Relaxed structures from a DFT study of interstitial H at the Σ3 (112)[1-10] symmetric tilt grain boundary in CsCl-type RuAl

They can include metastable forms and reference structures, such as a clean host or a free molecule. Learned potentials proposed many of the starting structures, and made any amorphous part.

A periodic cell (Al88HRu88), relaxed in r2SCAN with the first 24 atoms held:
177
Lattice="8.4373 5.1668 0 -8.4373 5.1668 0 0 0 27.0687" pbc="T T T"
Al 1.055 0.953 0
Ru -3.164 3.517 0
Ru 1.055 3.517 0
Ru 5.273 3.517 0
Al -3.164 6.119 0
Al 1.055 6.119 0
Al 5.273 6.119 0
Ru 1.055 8.684 0
Ru -5.273 5.135 1.256
Ru -1.054 5.135 1.256
Ru 3.164 5.135 1.256
Ru 7.382 5.135 1.256
Al -1.054 2.572 1.362
Al 3.164 2.572 1.362
Al -1.055 7.739 1.362
Al 3.164 7.739 1.362
Al -1.054 2.572 25.707
Al 3.164 2.572 25.707
Al -1.055 7.739 25.707
Al 3.164 7.739 25.707
Ru -5.273 5.135 25.813
Ru -1.054 5.135 25.813
Ru 3.164 5.135 25.813
Ru 7.382 5.135 25.813
Ru 1.053 1.679 2.454
Al -3.165 4.267 2.515
Al 1.053 4.267 2.515
Al 5.272 4.267 2.515
Ru -3.165 6.845 2.454
Ru 1.053 6.846 2.454
Ru 5.272 6.846 2.454
Al 1.053 9.434 2.514
Al -1.057 0.876 3.743
Ru -5.275 3.453 3.735
Ru -1.056 3.453 3.736
Ru 3.163 3.453 3.736
Al -5.275 6.042 3.743
Al -1.056 6.042 3.743
Al 3.162 6.042 3.743
Ru -1.056 8.62 3.735
Al -3.166 2.57 4.917
Al 1.053 2.57 4.917
Ru -7.383 5.161 4.926
Ru -3.165 5.161 4.927
Ru 1.054 5.161 4.927
Ru 5.273 5.161 4.927
Al -3.165 7.737 4.917
Al 1.053 7.737 4.917
Ru -1.056 1.74 6.164
Al -5.274 4.323 6.165
Al -1.056 4.324 6.166
Al 3.164 4.324 6.166
Ru -5.275 6.906 6.164
Ru -1.056 6.906 6.165
Ru 3.162 6.905 6.165
Al -1.055 9.491 6.166
Al 1.054 0.847 7.354
Ru -3.165 3.433 7.36
Ru 1.055 3.434 7.359
Ru 5.273 3.433 7.36
Al -3.165 6.015 7.358
Al 1.054 6.015 7.36
Al 5.272 6.016 7.359
Ru 1.055 8.598 7.359
Al -1.056 2.603 8.606
Al 3.165 2.603 8.607
Ru -5.273 5.177 8.594
Ru -1.056 5.179 8.598
Ru 3.165 5.178 8.599
Ru 7.38 5.179 8.596
Al -1.055 7.769 8.609
Al 3.165 7.768 8.609
Ru 1.054 1.72 9.778
Al -3.166 4.296 9.78
Al 1.055 4.3 9.78
Al 5.274 4.296 9.781
Ru -3.165 6.884 9.789
Ru 1.055 6.884 9.791
Ru 5.275 6.883 9.791
Al 1.056 9.459 9.772
Al -1.057 0.909 11.015
Al -5.27 6.071 11.008
Al -1.057 6.075 11.016
Al 3.168 6.071 11.015
Ru -5.265 3.487 11.07
Ru -1.064 3.501 11.067
Ru 3.17 3.495 11.072
Ru -1.06 8.659 11.069
Al 1.043 2.637 12.122
Al -3.163 2.595 12.174
Ru -7.39 5.187 12.206
Al -3.16 7.764 12.168
Al 1.054 7.767 12.17
Ru -3.168 5.2 12.275
Ru 1.054 5.209 12.271
Ru 5.278 5.198 12.278
H 1.425 1.228 13.533
Ru -1.058 1.674 13.534
Al -5.299 4.218 13.533
Al -1.054 4.23 13.533
Al 3.159 4.225 13.533
Ru -5.269 6.824 13.534
Ru -1.054 6.83 13.534
Ru 3.161 6.822 13.534
Al -1.02 9.406 13.534
Ru -3.17 5.203 14.792
Ru 1.052 5.213 14.795
Ru 5.277 5.202 14.789
Al -3.163 2.598 14.893
Al 1.043 2.639 14.944
Ru -7.392 5.19 14.862
Al -3.159 7.768 14.898
Al 1.054 7.771 14.897
Ru -5.264 3.491 15.995
Ru -1.064 3.504 15.999
Ru 3.17 3.499 15.994
Ru -1.06 8.662 15.997
Al -1.058 0.912 16.053
Al -5.272 6.074 16.06
Al -1.058 6.078 16.052
Al 3.166 6.074 16.053
Ru 1.053 1.723 17.289
Al -3.165 4.299 17.287
Al 1.056 4.303 17.287
Al 5.276 4.299 17.286
Ru -3.166 6.887 17.277
Ru 1.054 6.887 17.276
Ru 5.274 6.887 17.275
Al 1.057 9.461 17.296
Al -1.058 2.606 18.461
Al 3.163 2.605 18.46
Ru -5.272 5.18 18.474
Ru -1.055 5.182 18.469
Ru 3.166 5.181 18.469
Ru 7.381 5.181 18.472
Al -1.056 7.771 18.458
Al 3.163 7.77 18.459
Al 1.055 0.849 19.714
Ru -3.166 3.434 19.707
Ru 1.053 3.435 19.708
Ru 5.272 3.435 19.707
Al -3.163 6.017 19.71
Al 1.055 6.017 19.708
Al 5.273 6.018 19.709
Ru 1.053 8.6 19.709
Ru -1.055 1.741 20.904
Al -5.275 4.325 20.903
Al -1.057 4.326 20.902
Al 3.162 4.325 20.902
Ru -5.273 6.907 20.904
Ru -1.054 6.907 20.904
Ru 3.164 6.907 20.903
Al -1.057 9.492 20.903
Ru -7.385 5.161 22.142
Ru -3.166 5.161 22.141
Ru 1.053 5.161 22.141
Ru 5.271 5.161 22.141
Al -3.165 2.57 22.151
Al 1.055 2.57 22.152
Al -3.164 7.737 22.151
Al 1.054 7.737 22.152
Al -1.058 0.875 23.326
Ru -5.274 3.453 23.334
Ru -1.055 3.453 23.333
Ru 3.163 3.453 23.333
Al -5.276 6.042 23.325
Al -1.058 6.042 23.325
Al 3.161 6.042 23.325
Ru -1.055 8.619 23.334
Ru 1.053 1.678 24.615
Al -3.164 4.267 24.553
Al 1.054 4.267 24.553
Al 5.273 4.267 24.553
Ru -3.166 6.845 24.615
Ru 1.053 6.845 24.615
Ru 5.272 6.845 24.615
Al 1.054 9.433 24.554

A periodic cell (Al88HRu88), relaxed in r2SCAN with the first 24 atoms held:
177
Lattice="8.4373 5.1668 0 -8.4373 5.1668 0 0 0 27.0687" pbc="T T T"
Al 1.055 0.953 0
Ru -3.164 3.517 0
Ru 1.055 3.517 0
Ru 5.273 3.517 0
Al -3.164 6.119 0
Al 1.055 6.119 0
Al 5.273 6.119 0
Ru 1.055 8.684 0
Ru -5.273 5.135 1.256
Ru -1.054 5.135 1.256
Ru 3.164 5.135 1.256
Ru 7.382 5.135 1.256
Al -1.054 2.572 1.362
Al 3.164 2.572 1.362
Al -1.055 7.739 1.362
Al 3.164 7.739 1.362
Al -1.054 2.572 25.707
Al 3.164 2.572 25.707
Al -1.055 7.739 25.707
Al 3.164 7.739 25.707
Ru -5.273 5.135 25.813
Ru -1.054 5.135 25.813
Ru 3.164 5.135 25.813
Ru 7.382 5.135 25.813
Ru 1.053 1.679 2.455
Al -3.166 4.267 2.515
Al 1.053 4.267 2.515
Al 5.272 4.267 2.515
Ru -3.165 6.845 2.455
Ru 1.053 6.845 2.454
Ru 5.272 6.846 2.455
Al 1.053 9.434 2.513
Al -1.057 0.875 3.742
Ru -5.275 3.453 3.735
Ru -1.057 3.453 3.736
Ru 3.162 3.453 3.736
Al -5.275 6.042 3.742
Al -1.056 6.043 3.744
Al 3.162 6.042 3.743
Ru -1.056 8.62 3.735
Al -3.166 2.57 4.918
Al 1.053 2.571 4.919
Ru -7.384 5.162 4.924
Ru -3.164 5.161 4.927
Ru 1.054 5.162 4.928
Ru 5.272 5.161 4.927
Al -3.165 7.737 4.918
Al 1.053 7.737 4.915
Ru -1.057 1.739 6.164
Al -5.273 4.324 6.165
Al -1.056 4.323 6.166
Al 3.164 4.323 6.166
Ru -5.274 6.905 6.164
Ru -1.055 6.906 6.166
Ru 3.162 6.906 6.165
Al -1.057 9.491 6.165
Al 1.054 0.847 7.352
Ru -3.165 3.432 7.361
Ru 1.055 3.433 7.363
Ru 5.274 3.432 7.361
Al -3.165 6.014 7.359
Al 1.054 6.015 7.359
Al 5.273 6.014 7.359
Ru 1.055 8.6 7.357
Al -1.057 2.6 8.608
Al 3.167 2.6 8.608
Ru -5.275 5.176 8.597
Ru -1.057 5.174 8.596
Ru 3.166 5.174 8.596
Ru 7.383 5.176 8.598
Al -1.054 7.767 8.609
Al 3.163 7.767 8.609
Ru 1.055 1.71 9.778
Al -3.166 4.294 9.783
Al 1.056 4.292 9.787
Al 5.276 4.294 9.782
Ru -3.163 6.882 9.79
Ru 1.055 6.883 9.786
Ru 5.272 6.882 9.79
Al 1.055 9.457 9.783
Al -1.055 0.901 11.014
Al -5.272 6.067 11.014
Al -1.061 6.071 11.011
Al 3.17 6.071 11.011
Ru -5.271 3.494 11.073
Ru -1.068 3.483 11.072
Ru 3.179 3.482 11.072
Ru -1.057 8.661 11.073
Al 1.054 2.575 12.135
Al -3.169 2.592 12.173
Ru 1.053 5.229 12.191
Al -3.159 7.759 12.173
Al 1.054 7.776 12.168
Ru -7.384 5.197 12.273
Ru -3.167 5.2 12.274
Ru 5.274 5.2 12.273
Ru -1.048 1.667 13.534
H 1.05 4.146 13.534
Al -5.274 4.225 13.533
Al -1.062 4.241 13.534
Al 3.166 4.24 13.533
Ru -5.285 6.833 13.534
Ru -1.046 6.829 13.534
Ru 3.152 6.829 13.534
Al -1.059 9.392 13.533
Ru -7.385 5.201 14.794
Ru -3.169 5.205 14.793
Ru 5.272 5.204 14.793
Al -3.169 2.596 14.894
Al 1.055 2.578 14.932
Ru 1.052 5.232 14.875
Al -3.158 7.763 14.893
Al 1.055 7.78 14.898
Ru -5.271 3.498 15.993
Ru -1.068 3.486 15.994
Ru 3.179 3.486 15.994
Ru -1.056 8.664 15.992
Al -1.057 0.904 16.054
Al -5.274 6.071 16.055
Al -1.062 6.074 16.057
Al 3.168 6.074 16.057
Ru 1.053 1.714 17.289
Al -3.165 4.298 17.285
Al 1.056 4.295 17.28
Al 5.277 4.298 17.284
Ru -3.164 6.886 17.277
Ru 1.054 6.887 17.28
Ru 5.271 6.886 17.277
Al 1.056 9.46 17.284
Al -1.059 2.603 18.46
Al 3.165 2.603 18.459
Ru -5.274 5.179 18.47
Ru -1.056 5.177 18.472
Ru 3.167 5.177 18.472
Ru 7.384 5.179 18.47
Al -1.055 7.77 18.458
Al 3.161 7.77 18.458
Al 1.055 0.849 19.716
Ru -3.167 3.434 19.706
Ru 1.053 3.435 19.704
Ru 5.272 3.434 19.706
Al -3.164 6.016 19.709
Al 1.055 6.016 19.708
Al 5.274 6.016 19.709
Ru 1.053 8.602 19.711
Ru -1.056 1.74 20.905
Al -5.274 4.326 20.903
Al -1.057 4.324 20.902
Al 3.162 4.324 20.902
Ru -5.273 6.907 20.905
Ru -1.054 6.908 20.903
Ru 3.163 6.908 20.903
Al -1.058 9.493 20.903
Al 1.054 2.572 22.149
Ru -7.385 5.162 22.145
Ru -3.166 5.162 22.141
Ru 1.052 5.162 22.14
Ru 5.271 5.162 22.141
Al -3.165 2.571 22.151
Al -3.164 7.737 22.151
Al 1.054 7.737 22.153
Al -1.058 0.875 23.326
Ru -5.274 3.453 23.334
Ru -1.056 3.453 23.333
Ru 3.163 3.453 23.333
Al -5.276 6.042 23.326
Al -1.057 6.043 23.325
Al 3.16 6.042 23.325
Ru -1.055 8.62 23.334
Ru 1.053 1.679 24.614
Al -3.165 4.267 24.553
Al 1.054 4.267 24.552
Al 5.273 4.267 24.553
Ru -3.166 6.845 24.615
Ru 1.053 6.844 24.615
Ru 5.271 6.845 24.615
Al 1.054 9.434 24.555

A periodic cell (Al88HRu88), relaxed in r2SCAN with the first 24 atoms held:
177
Lattice="8.4373 5.1668 0 -8.4373 5.1668 0 0 0 27.0687" pbc="T T T"
Al 1.055 0.953 0
Ru -3.164 3.517 0
Ru 1.055 3.517 0
Ru 5.273 3.517 0
Al -3.164 6.119 0
Al 1.055 6.119 0
Al 5.273 6.119 0
Ru 1.055 8.684 0
Ru -5.273 5.135 1.256
Ru -1.054 5.135 1.256
Ru 3.164 5.135 1.256
Ru 7.382 5.135 1.256
Al -1.054 2.572 1.362
Al 3.164 2.572 1.362
Al -1.055 7.739 1.362
Al 3.164 7.739 1.362
Al -1.054 2.572 25.707
Al 3.164 2.572 25.707
Al -1.055 7.739 25.707
Al 3.164 7.739 25.707
Ru -5.273 5.135 25.813
Ru -1.054 5.135 25.813
Ru 3.164 5.135 25.813
Ru 7.382 5.135 25.813
Ru 1.052 1.678 2.455
Al -3.166 4.267 2.515
Al 1.052 4.266 2.516
Al 5.271 4.266 2.516
Ru -3.166 6.845 2.455
Ru 1.052 6.844 2.455
Ru 5.271 6.845 2.454
Al 1.052 9.433 2.514
Al -1.059 0.874 3.742
Ru -5.277 3.452 3.735
Ru -1.058 3.452 3.736
Ru 3.161 3.452 3.738
Al -5.276 6.041 3.742
Al -1.058 6.041 3.744
Al 3.161 6.041 3.744
Ru -1.058 8.618 3.736
Al -3.169 2.568 4.916
Al 1.05 2.568 4.919
Ru -7.386 5.159 4.925
Ru -3.166 5.16 4.928
Ru 1.052 5.159 4.928
Ru 5.269 5.159 4.929
Al -3.167 7.736 4.919
Al 1.051 7.734 4.917
Ru -1.062 1.736 6.164
Al -5.278 4.32 6.163
Al -1.058 4.321 6.167
Al 3.161 4.321 6.172
Ru -5.277 6.903 6.163
Ru -1.058 6.903 6.166
Ru 3.159 6.902 6.167
Al -1.058 9.487 6.166
Al 1.048 0.844 7.351
Ru -3.169 3.429 7.357
Ru 1.05 3.429 7.362
Ru 5.272 3.43 7.364
Al -3.169 6.013 7.36
Al 1.052 6.009 7.361
Al 5.266 6.01 7.363
Ru 1.051 8.594 7.36
Al -1.062 2.596 8.604
Al 3.161 2.592 8.604
Ru -5.282 5.171 8.591
Ru -1.062 5.174 8.598
Ru 3.158 5.165 8.612
Ru 7.38 5.172 8.596
Al -1.057 7.763 8.611
Al 3.16 7.76 8.608
Ru 1.05 1.71 9.782
Al -3.181 4.296 9.775
Al 1.04 4.291 9.786
Al 5.278 4.295 9.79
Ru -3.168 6.884 9.794
Ru 1.054 6.877 9.792
Ru 5.267 6.882 9.791
Al 1.054 9.455 9.781
Al -1.064 0.895 11.01
Al -5.275 6.043 11.003
Al -1.055 6.071 11.017
Al 3.164 6.065 11.027
Ru -5.278 3.483 11.072
Ru -1.09 3.499 11.055
Ru 3.151 3.49 11.072
Ru -1.045 8.654 11.072
Al 0.926 2.559 12.129
Al -3.171 2.59 12.173
Al -3.137 7.762 12.165
Al 1.054 7.751 12.171
Ru -7.385 5.188 12.272
Ru -3.167 5.196 12.269
Ru 1.046 5.194 12.274
Ru 5.286 5.198 12.266
H 2.652 2.921 12.621
Ru -1.065 1.655 13.54
Al -5.273 4.226 13.534
Al -1.061 4.221 13.53
Ru -1.053 6.821 13.54
Ru 3.166 6.863 13.539
Al -1.055 9.389 13.534
Al 3.229 4.347 13.614
Ru -5.248 6.798 13.558
Ru -7.381 5.212 14.796
Ru -3.159 5.222 14.798
Ru 1.053 5.205 14.795
Ru 5.301 5.224 14.825
Al -3.163 2.62 14.898
Al 1.055 2.608 14.894
Al -3.154 7.79 14.902
Al 1.059 7.774 14.896
Ru -5.27 3.499 15.997
Ru -1.049 3.503 15.994
Ru 3.166 3.493 16
Ru -1.045 8.668 15.996
Al -1.041 0.917 16.064
Al -5.269 6.073 16.067
Al -1.051 6.081 16.06
Al 3.169 6.077 16.054
Ru 1.06 1.729 17.278
Al -3.158 4.307 17.282
Al 1.06 4.305 17.284
Al 5.278 4.305 17.286
Ru -3.16 6.895 17.278
Ru 1.059 6.894 17.275
Ru 5.277 6.897 17.277
Al 1.061 9.473 17.284
Al -1.051 2.608 18.459
Al 3.168 2.608 18.465
Ru -5.268 5.183 18.473
Ru -1.05 5.183 18.47
Ru 3.168 5.184 18.47
Ru 7.388 5.183 18.472
Al -1.051 7.774 18.459
Al 3.167 7.775 18.46
Al 1.059 0.854 19.709
Ru -3.162 3.44 19.706
Ru 1.056 3.439 19.707
Ru 5.276 3.44 19.707
Al -3.159 6.022 19.709
Al 1.059 6.021 19.708
Al 5.277 6.022 19.708
Ru 1.056 8.605 19.706
Ru -1.052 1.743 20.903
Al -5.273 4.327 20.903
Al -1.054 4.328 20.902
Al 3.165 4.328 20.902
Ru -5.27 6.91 20.905
Ru -1.052 6.91 20.904
Ru 3.167 6.91 20.904
Al -1.053 9.495 20.903
Ru -7.382 5.164 22.141
Ru -3.164 5.164 22.141
Ru 1.055 5.164 22.14
Ru 5.273 5.164 22.14
Al -3.162 2.573 22.151
Al 1.056 2.573 22.151
Al -3.162 7.74 22.151
Al 1.057 7.74 22.15
Al -1.056 0.877 23.325
Ru -5.272 3.454 23.333
Ru -1.054 3.455 23.333
Ru 3.165 3.454 23.333
Al -5.275 6.043 23.326
Al -1.056 6.044 23.325
Al 3.163 6.043 23.325
Ru -1.054 8.621 23.333
Ru 1.054 1.679 24.615
Al -3.164 4.268 24.553
Al 1.055 4.268 24.553
Al 5.273 4.268 24.553
Ru -3.165 6.846 24.615
Ru 1.054 6.846 24.615
Ru 5.272 6.846 24.615
Al 1.055 9.435 24.553

A periodic cell (Al88HRu88), relaxed in r2SCAN with the first 24 atoms held:
177
Lattice="8.4373 5.1668 0 -8.4373 5.1668 0 0 0 27.0687" pbc="T T T"
Al 1.055 0.953 0
Ru -3.164 3.517 0
Ru 1.055 3.517 0
Ru 5.273 3.517 0
Al -3.164 6.119 0
Al 1.055 6.119 0
Al 5.273 6.119 0
Ru 1.055 8.684 0
Ru -5.273 5.135 1.256
Ru -1.054 5.135 1.256
Ru 3.164 5.135 1.256
Ru 7.382 5.135 1.256
Al -1.054 2.572 1.362
Al 3.164 2.572 1.362
Al -1.055 7.739 1.362
Al 3.164 7.739 1.362
Al -1.054 2.572 25.707
Al 3.164 2.572 25.707
Al -1.055 7.739 25.707
Al 3.164 7.739 25.707
Ru -5.273 5.135 25.813
Ru -1.054 5.135 25.813
Ru 3.164 5.135 25.813
Ru 7.382 5.135 25.813
Ru 1.053 1.681 2.454
Al -3.166 4.271 2.515
Al 1.053 4.27 2.515
Al 5.272 4.27 2.514
Ru -3.166 6.848 2.455
Ru 1.053 6.848 2.454
Ru 5.272 6.849 2.454
Al 1.053 9.437 2.515
Al -1.056 0.88 3.742
Ru -5.275 3.457 3.736
Ru -1.057 3.457 3.734
Ru 3.162 3.457 3.734
Al -5.276 6.046 3.741
Al -1.057 6.047 3.742
Al 3.162 6.046 3.741
Ru -1.057 8.624 3.735
Al -3.166 2.577 4.917
Al 1.053 2.576 4.916
Ru -7.384 5.167 4.928
Ru -3.166 5.168 4.928
Ru 1.053 5.168 4.926
Ru 5.272 5.168 4.926
Al -3.166 7.744 4.918
Al 1.052 7.743 4.917
Ru -1.056 1.746 6.163
Al -5.275 4.33 6.167
Al -1.056 4.331 6.164
Al 3.164 4.33 6.16
Ru -5.275 6.911 6.161
Ru -1.058 6.913 6.164
Ru 3.162 6.913 6.162
Al -1.057 9.498 6.165
Al 1.053 0.859 7.361
Ru -3.162 3.444 7.36
Ru 1.055 3.442 7.355
Ru 5.272 3.445 7.361
Al -3.167 6.027 7.363
Al 1.052 6.025 7.356
Al 5.272 6.025 7.355
Ru 1.051 8.609 7.36
Al -1.044 2.615 8.604
Al 3.16 2.61 8.595
Ru -5.276 5.187 8.598
Ru -1.058 5.189 8.593
Ru 3.162 5.186 8.589
Ru 7.382 5.188 8.598
Al -1.063 7.779 8.606
Al 3.164 7.784 8.598
Ru 1.056 1.73 9.796
Al -3.162 4.318 9.784
Al 1.049 4.308 9.77
Al 5.275 4.319 9.785
Ru -3.177 6.908 9.797
Ru 1.048 6.902 9.784
Ru 5.291 6.911 9.779
Al 1.052 9.477 9.783
Al 3.194 6.163 10.938
Al -1.058 0.913 11.017
Al -5.276 6.07 11.019
Al -1.077 6.092 10.999
Ru -5.272 3.517 11.073
Ru -1.056 3.504 11.075
Ru 3.178 3.481 11.072
Ru -1.057 8.672 11.071
H 2.593 4.767 11.985
Al -3.164 2.612 12.168
Al 1.041 2.591 12.179
Al -3.155 7.774 12.184
Al 1.054 7.782 12.166
Ru -7.388 5.206 12.278
Ru -3.167 5.211 12.281
Ru 0.994 5.227 12.256
Ru 5.259 5.217 12.273
Ru -1.065 1.65 13.536
Al -5.276 4.218 13.54
Al -1.063 4.212 13.548
Ru -5.278 6.819 13.54
Ru -1.05 6.812 13.533
Ru 3.16 6.821 13.526
Al -1.065 9.383 13.53
Al 3.194 4.192 13.65
Ru -7.389 5.193 14.794
Ru -3.167 5.193 14.799
Ru 1.05 5.19 14.814
Ru 5.284 5.19 14.811
Al -3.168 2.586 14.894
Al 1.056 2.591 14.905
Al -3.163 7.751 14.911
Al 1.06 7.752 14.894
Ru -5.272 3.481 15.993
Ru -1.058 3.481 15.997
Ru 3.169 3.465 16.034
Al 3.164 6.054 16.05
Ru -1.049 8.65 15.99
Al -1.052 0.897 16.058
Al -5.276 6.054 16.056
Al -1.053 6.061 16.053
Ru 1.054 1.708 17.28
Al -3.163 4.285 17.285
Al 1.053 4.289 17.284
Al 5.281 4.286 17.289
Ru -3.162 6.872 17.282
Ru 1.056 6.877 17.276
Ru 5.27 6.876 17.276
Al 1.058 9.453 17.283
Al -1.057 2.592 18.46
Al 3.164 2.586 18.476
Ru -5.272 5.165 18.47
Ru -1.054 5.169 18.471
Ru 3.166 5.167 18.471
Ru 7.386 5.168 18.471
Al -1.053 7.76 18.457
Al 3.163 7.758 18.459
Al 1.057 0.841 19.71
Ru -3.165 3.425 19.707
Ru 1.052 3.426 19.707
Ru 5.275 3.425 19.709
Al -3.164 6.007 19.712
Al 1.056 6.008 19.707
Al 5.275 6.008 19.708
Ru 1.054 8.592 19.706
Ru -1.054 1.733 20.904
Al -5.275 4.317 20.902
Al -1.057 4.317 20.902
Al 3.163 4.316 20.902
Ru -5.273 6.897 20.909
Ru -1.054 6.899 20.903
Ru 3.165 6.899 20.904
Al -1.055 9.485 20.903
Ru -7.384 5.156 22.142
Ru -3.166 5.155 22.142
Ru 1.053 5.156 22.14
Ru 5.272 5.156 22.141
Al -3.163 2.565 22.151
Al 1.054 2.565 22.151
Al -3.163 7.731 22.152
Al 1.055 7.732 22.151
Al -1.057 0.871 23.326
Ru -5.274 3.448 23.333
Ru -1.055 3.449 23.333
Ru 3.163 3.449 23.334
Al -5.276 6.037 23.328
Al -1.057 6.038 23.325
Al 3.161 6.038 23.326
Ru -1.055 8.616 23.333
Ru 1.053 1.676 24.615
Al -3.164 4.264 24.554
Al 1.054 4.264 24.553
Al 5.273 4.264 24.553
Ru -3.165 6.842 24.615
Ru 1.053 6.842 24.615
Ru 5.272 6.842 24.615
Al 1.054 9.431 24.554

A periodic cell (Al88HRu88), relaxed in r2SCAN with the first 24 atoms held:
177
Lattice="8.4373 5.1668 0 -8.4373 5.1668 0 0 0 27.0687" pbc="T T T"
Al 1.055 0.953 0
Ru -3.164 3.517 0
Ru 1.055 3.517 0
Ru 5.273 3.517 0
Al -3.164 6.119 0
Al 1.055 6.119 0
Al 5.273 6.119 0
Ru 1.055 8.684 0
Ru -5.273 5.135 1.256
Ru -1.054 5.135 1.256
Ru 3.164 5.135 1.256
Ru 7.382 5.135 1.256
Al -1.054 2.572 1.362
Al 3.164 2.572 1.362
Al -1.055 7.739 1.362
Al 3.164 7.739 1.362
Al -1.054 2.572 25.707
Al 3.164 2.572 25.707
Al -1.055 7.739 25.707
Al 3.164 7.739 25.707
Ru -5.273 5.135 25.813
Ru -1.054 5.135 25.813
Ru 3.164 5.135 25.813
Ru 7.382 5.135 25.813
Ru 1.053 1.68 2.455
Al -3.165 4.268 2.515
Al 1.054 4.268 2.515
Al 5.272 4.268 2.515
Ru -3.165 6.847 2.454
Ru 1.053 6.846 2.455
Ru 5.272 6.846 2.454
Al 1.053 9.435 2.514
Al -1.057 0.877 3.743
Ru -5.275 3.454 3.733
Ru -1.056 3.455 3.735
Ru 3.163 3.454 3.736
Al -5.275 6.043 3.742
Al -1.056 6.043 3.743
Al 3.163 6.043 3.742
Ru -1.056 8.621 3.736
Al -3.166 2.572 4.916
Al 1.053 2.573 4.918
Ru -7.384 5.163 4.925
Ru -3.164 5.163 4.926
Ru 1.055 5.163 4.927
Ru 5.273 5.162 4.928
Al -3.165 7.739 4.918
Al 1.054 7.739 4.918
Ru -1.056 1.741 6.164
Al -5.274 4.322 6.155
Al -1.054 4.326 6.165
Al 3.164 4.325 6.169
Ru -5.274 6.908 6.163
Ru -1.054 6.908 6.165
Ru 3.164 6.906 6.164
Al -1.054 9.493 6.167
Al 1.052 0.852 7.354
Ru -3.164 3.436 7.356
Ru 1.054 3.437 7.362
Ru 5.276 3.436 7.362
Al -3.162 6.02 7.358
Al 1.057 6.018 7.361
Al 5.273 6.018 7.361
Ru 1.057 8.602 7.361
Al -1.062 2.609 8.606
Al 3.165 2.607 8.603
Ru -5.275 5.173 8.576
Ru -1.052 5.181 8.595
Ru 3.165 5.18 8.602
Ru 7.383 5.181 8.599
Al -1.049 7.773 8.609
Al 3.169 7.768 8.607
Ru 1.04 1.73 9.781
Al -3.167 4.296 9.77
Al 1.055 4.304 9.789
Al 5.277 4.3 9.787
Ru -3.159 6.892 9.79
Ru 1.064 6.893 9.792
Ru 5.275 6.886 9.794
Al 1.058 9.47 9.782
Al -5.303 6.102 10.923
Al -1.053 0.908 11.018
Al -1.033 6.086 10.999
Al 3.167 6.074 11.02
Ru -5.272 3.496 11.075
Ru -1.056 3.498 11.079
Ru 3.167 3.498 11.077
Ru -1.047 8.667 11.075
Al -3.168 2.59 12.174
Al 1.052 2.599 12.17
Ru -3.108 5.182 12.224
Al -3.152 7.776 12.169
Al 1.058 7.767 12.175
Ru -7.38 5.201 12.266
Ru 1.05 5.206 12.28
Ru 5.279 5.204 12.278
H -4.702 5.62 12.605
Ru -1.058 1.656 13.537
Al 3.162 4.242 13.535
Ru -1.057 6.82 13.533
Ru 3.162 6.813 13.541
Al -1.047 9.389 13.537
Al -5.303 4.161 13.594
Al -1.061 4.219 13.554
Ru -5.284 6.865 13.563
Ru -7.389 5.197 14.802
Ru -3.164 5.201 14.811
Ru 1.048 5.203 14.8
Ru 5.274 5.205 14.798
Al -3.162 2.604 14.903
Al 1.048 2.596 14.902
Al -3.162 7.766 14.903
Al 1.047 7.76 14.903
Ru -5.278 3.477 16.015
Ru -1.047 3.484 16.003
Ru 3.162 3.493 15.995
Ru -1.058 8.656 15.995
Al -1.056 0.9 16.056
Al -5.274 6.061 16.06
Al -1.064 6.064 16.052
Al 3.162 6.064 16.059
Ru 1.055 1.714 17.279
Al -3.161 4.298 17.276
Al 1.057 4.292 17.287
Al 5.273 4.295 17.285
Ru -3.167 6.886 17.28
Ru 1.049 6.88 17.279
Ru 5.272 6.884 17.279
Al 1.052 9.46 17.285
Al -1.055 2.598 18.462
Al 3.162 2.599 18.459
Ru -5.274 5.173 18.472
Ru -1.055 5.175 18.471
Ru 3.163 5.174 18.473
Ru 7.382 5.175 18.471
Al -1.059 7.766 18.46
Al 3.16 7.761 18.468
Al 1.054 0.846 19.71
Ru -3.166 3.432 19.704
Ru 1.053 3.43 19.708
Ru 5.27 3.432 19.708
Al -3.165 6.013 19.709
Al 1.054 6.013 19.71
Al 5.273 6.014 19.71
Ru 1.051 8.597 19.707
Ru -1.055 1.737 20.904
Al -5.276 4.32 20.903
Al -1.058 4.321 20.902
Al 3.161 4.321 20.904
Ru -5.274 6.903 20.904
Ru -1.056 6.904 20.904
Ru 3.163 6.903 20.907
Al -1.058 9.489 20.903
Al -3.165 2.569 22.15
Ru -7.385 5.159 22.141
Ru -3.167 5.159 22.141
Ru 1.052 5.159 22.142
Ru 5.271 5.16 22.142
Al 1.054 2.568 22.152
Al -3.165 7.735 22.152
Al 1.053 7.735 22.151
Al -1.058 0.874 23.326
Ru -5.274 3.451 23.334
Ru -1.056 3.451 23.333
Ru 3.163 3.451 23.334
Al -5.277 6.04 23.325
Al -1.058 6.041 23.325
Al 3.16 6.04 23.327
Ru -1.056 8.618 23.333
Ru 1.053 1.677 24.615
Al -3.164 4.266 24.553
Al 1.054 4.266 24.553
Al 5.272 4.266 24.554
Ru -3.166 6.844 24.615
Ru 1.052 6.844 24.615
Ru 5.272 6.844 24.615
Al 1.054 9.432 24.553
